Relaxed crystal structures

InCr5S8 (Cm), relaxed in r2SCAN:
{"group": "Cm", "cell": {"a": 17.883, "b": 3.472, "c": 8.657, "beta": 105.15}, "sites": [["In", "2a", 0, 0, 0], ["Cr", "2a", 0.1463, 0, 0.4806], ["Cr", "2a", 0.1946, 0, 0.8354], ["Cr", "2a", 0.4911, 0, 0.5015], ["Cr", "2a", 0.7848, 0, 0.1706], ["Cr", "2a", 0.8302, 0, 0.5244], ["S", "2a", 0.0645, 0, 0.6578], ["S", "2a", 0.25, 0, 0.3468], ["S", "2a", 0.3184, 0, 0.0165], ["S", "2a", 0.4044, 0, 0.6732], ["S", "2a", 0.575, 0, 0.3249], ["S", "2a", 0.6604, 0, 0.9898], ["S", "2a", 0.7272, 0, 0.6586], ["S", "2a", 0.9141, 0, 0.3521]]}

TlCr5S8 (C2/m), relaxed in r2SCAN:
{"group": "C2/m", "cell": {"a": 17.769, "b": 3.48, "c": 8.686, "beta": 104.88}, "sites": [["Tl", "2a", 0, 0, 0], ["Cr", "4i", 0.1573, 0, 0.4794], ["Cr", "4i", 0.2051, 0, 0.8326], ["Cr", "2d", 0.5, 0, 0.5], ["S", "4i", 0.0745, 0, 0.6547], ["S", "4i", 0.2615, 0, 0.3448], ["S", "4i", 0.3292, 0, 0.0138], ["S", "4i", 0.4142, 0, 0.6737]]}

Tl2Cr9MoS16 (P-1), relaxed in r2SCAN:
{"group": "P-1", "cell": {"a": 9.192, "b": 6.925, "c": 8.715, "alpha": 90.05, "beta": 104.13, "gamma": 79.17}, "sites": [["Mo", "1a", 0, 0, 0], ["Cr", "1c", 0, 0.5, 0], ["Tl", "2i", 0.057, 0.238, 0.5169], ["Cr", "2i", 0.316, 0.1688, 0.9824], ["Cr", "2i", 0.3163, 0.6728, 0.981], ["Cr", "2i", 0.4133, 0.1471, 0.3333], ["Cr", "2i", 0.4093, 0.6471, 0.3324], ["S", "2i", 0.154, 0.2185, 0.1595], ["S", "2i", 0.1533, 0.7047, 0.1585], ["S", "2i", 0.5224, 0.12, 0.8451], ["S", "2i", 0.522, 0.6188, 0.8464], ["S", "2i", 0.656, 0.0851, 0.5139], ["S", "2i", 0.6529, 0.5874, 0.5107], ["S", "2i", 0.8212, 0.0448, 0.1768], ["S", "2i", 0.8258, 0.5444, 0.1669]]}

K2NiCr9S16 (P-1), relaxed in r2SCAN:
{"group": "P-1", "cell": {"a": 9.042, "b": 6.961, "c": 8.66, "alpha": 90.09, "beta": 104.74, "gamma": 78.84}, "sites": [["Ni", "1a", 0, 0, 0], ["Cr", "1c", 0, 0.5, 0], ["K", "2i", -0.0004, 0.2504, 0.5001], ["Cr", "2i", 0.3156, 0.1737, 0.9818], ["Cr", "2i", 0.3154, 0.671, 0.978], ["Cr", "2i", 0.4074, 0.1474, 0.3325], ["Cr", "2i", 0.4085, 0.6477, 0.335], ["S", "2i", 0.1473, 0.2101, 0.1513], ["S", "2i", 0.1502, 0.714, 0.1514], ["S", "2i", 0.522, 0.119, 0.8444], ["S", "2i", 0.5224, 0.6196, 0.8422], ["S", "2i", 0.6597, 0.0845, 0.5113], ["S", "2i", 0.6607, 0.5854, 0.5143], ["S", "2i", 0.8365, 0.0397, 0.1649], ["S", "2i", 0.8292, 0.5422, 0.1753]]}

K2PtCr9S16 (P-1), relaxed in r2SCAN:
{"group": "P-1", "cell": {"a": 9.105, "b": 7.017, "c": 8.662, "alpha": 90.01, "beta": 104.31, "gamma": 78.9}, "sites": [["K", "2i", 0.0001, 0.2513, 0.0001], ["Cr", "2i", 0.3184, 0.1733, 0.481], ["Cr", "2i", 0.3182, 0.6676, 0.4812], ["Cr", "2i", 0.4107, 0.1471, 0.8341], ["Cr", "2i", 0.4112, 0.6471, 0.8348], ["Cr", "1g", 0, 0.5, 0.5], ["Pt", "1b", 0, 0, 0.5], ["S", "2i", 0.1507, 0.2151, 0.6547], ["S", "2i", 0.1509, 0.7092, 0.6554], ["S", "2i", 0.5244, 0.119, 0.3452], ["S", "2i", 0.5225, 0.6194, 0.3432], ["S", "2i", 0.6595, 0.0847, 0.0129], ["S", "2i", 0.6603, 0.5854, 0.0153], ["S", "2i", 0.8266, 0.0434, 0.6687], ["S", "2i", 0.8261, 0.5435, 0.673]]}

K2PdCr9S16 (P-1), relaxed in r2SCAN:
{"group": "P-1", "cell": {"a": 9.103, "b": 7.015, "c": 8.641, "alpha": 90.01, "beta": 104.16, "gamma": 78.9}, "sites": [["K", "2i", 0, 0.2507, 0], ["Cr", "2i", 0.3175, 0.1731, 0.4813], ["Cr", "2i", 0.3171, 0.6682, 0.4814], ["Cr", "2i", 0.4105, 0.1481, 0.8342], ["Cr", "2i", 0.4106, 0.6465, 0.8342], ["Cr", "1g", 0, 0.5, 0.5], ["Pd", "1b", 0, 0, 0.5], ["S", "2i", 0.1516, 0.217, 0.6562], ["S", "2i", 0.1517, 0.7069, 0.6567], ["S", "2i", 0.5244, 0.1188, 0.3447], ["S", "2i", 0.5222, 0.6196, 0.3435], ["S", "2i", 0.659, 0.0849, 0.0124], ["S", "2i", 0.659, 0.5858, 0.0134], ["S", "2i", 0.8261, 0.0435, 0.6685], ["S", "2i", 0.826, 0.5436, 0.6731]]}

TlCr5Se8 (C2/m), relaxed in r2SCAN:
{"group": "C2/m", "cell": {"a": 18.949, "b": 3.665, "c": 9.089, "beta": 105.32}, "sites": [["Tl", "2a", 0, 0, 0], ["Cr", "4i", 0.1578, 0, 0.4743], ["Cr", "4i", 0.2044, 0, 0.8343], ["Cr", "2d", 0.5, 0, 0.5], ["Se", "4i", 0.0761, 0, 0.6515], ["Se", "4i", 0.2619, 0, 0.3441], ["Se", "4i", 0.3299, 0, 0.0109], ["Se", "4i", 0.4164, 0, 0.6775]]}

Rb2PdCr9S16 (P-1), relaxed in r2SCAN:
{"group": "P-1", "cell": {"a": 9.13, "b": 7.022, "c": 8.71, "alpha": 90.02, "beta": 104.06, "gamma": 78.93}, "sites": [["Rb", "2i", -0.0003, 0.2503, 0.0001], ["Cr", "2i", 0.3194, 0.1725, 0.4839], ["Cr", "2i", 0.319, 0.6679, 0.4841], ["Cr", "2i", 0.411, 0.1479, 0.8341], ["Cr", "2i", 0.4111, 0.6462, 0.8342], ["Cr", "1g", 0, 0.5, 0.5], ["Pd", "1b", 0, 0, 0.5], ["S", "2i", 0.152, 0.2168, 0.6556], ["S", "2i", 0.1522, 0.7069, 0.6562], ["S", "2i", 0.5231, 0.1191, 0.3437], ["S", "2i", 0.521, 0.62, 0.3425], ["S", "2i", 0.6571, 0.0855, 0.0132], ["S", "2i", 0.6574, 0.586, 0.0141], ["S", "2i", 0.823, 0.0444, 0.6634], ["S", "2i", 0.8229, 0.5444, 0.6681]]}

TlCr5Te8 (C2/m), relaxed in r2SCAN:
{"group": "C2/m", "cell": {"a": 20.541, "b": 3.992, "c": 9.636, "beta": 105.08}, "sites": [["Tl", "2a", 0, 0, 0], ["Cr", "4i", 0.1577, 0, 0.478], ["Cr", "4i", 0.2044, 0, 0.8315], ["Cr", "2d", 0.5, 0, 0.5], ["Te", "4i", 0.074, 0, 0.6571], ["Te", "4i", 0.2617, 0, 0.344], ["Te", "4i", 0.3304, 0, 0.009], ["Te", "4i", 0.416, 0, 0.68]]}

Rb2PdCr9S16 (P1), relaxed in r2SCAN:
{"group": "P1", "cell": {"a": 9.2, "b": 7.023, "c": 8.774, "alpha": 90.76, "beta": 105.63, "gamma": 78.68}, "sites": [["Rb", "1a", 0, 0.25, 0], ["Rb", "1a", -0.0166, 0.754, 0.0049], ["Cr", "1a", 0.3132, 0.1738, 0.4817], ["Cr", "1a", 0.6751, 0.8345, 0.5239], ["Cr", "1a", 0.3126, 0.6733, 0.4771], ["Cr", "1a", 0.6754, 0.3349, 0.5226], ["Pd", "1a", 0.3996, 0.1437, 0.8379], ["Cr", "1a", 0.5815, 0.8496, 0.173], ["Cr", "1a", 0.4054, 0.6443, 0.8408], ["Cr", "1a", 0.585, 0.3517, 0.1733], ["Cr", "1a", -0.0047, 0.0018, 0.5039], ["Cr", "1a", -0.0048, 0.504, 0.5023], ["S", "1a", 0.1476, 0.2155, 0.6505], ["S", "1a", 0.1501, 0.7144, 0.6504], ["S", "1a", 0.8413, 0.7904, 0.354], ["S", "1a", 0.8434, 0.2883, 0.3541], ["S", "1a", 0.5145, 0.1212, 0.3455], ["S", "1a", 0.5164, 0.6218, 0.3448], ["S", "1a", 0.4728, 0.8792, 0.6589], ["S", "1a", 0.4719, 0.3942, 0.6491], ["S", "1a", 0.6454, 0.0841, 0.0219], ["S", "1a", 0.6518, 0.5817, 0.0221], ["S", "1a", 0.3355, 0.8963, 0.9967], ["S", "1a", 0.3398, 0.4146, 0.9897], ["S", "1a", 0.8214, 0.0488, 0.6707], ["S", "1a", 0.8228, 0.5488, 0.6697], ["S", "1a", 0.1649, 0.9604, 0.3337], ["S", "1a", 0.1657, 0.4577, 0.3331]]}
